Relaxed structures: Li2ZnVO4

In Li2ZnVO4, every V atom was replaced by Ti, Mn, Nb or Ta. Each began in the structure of Li2ZnVO4, and the atoms and the lattice relaxed within its symmetry.

Li2ZnNbO4 (P-6m2), held on the lattice of Li2ZnVO4, relaxed in PBE (VASP):
{"group": "P-6m2", "cell": {"a": 3.397, "c": 8.328}, "sites": [["Li", "2h", "1/3", "2/3", 0.2272], ["Nb", "1b", 0, 0, 0.5], ["O", "1c", "1/3", "2/3", 0], ["O", "1d", "1/3", "2/3", 0.5], ["O", "2g", 0, 0, 0.2697], ["Zn", "1a", 0, 0, 0]]}
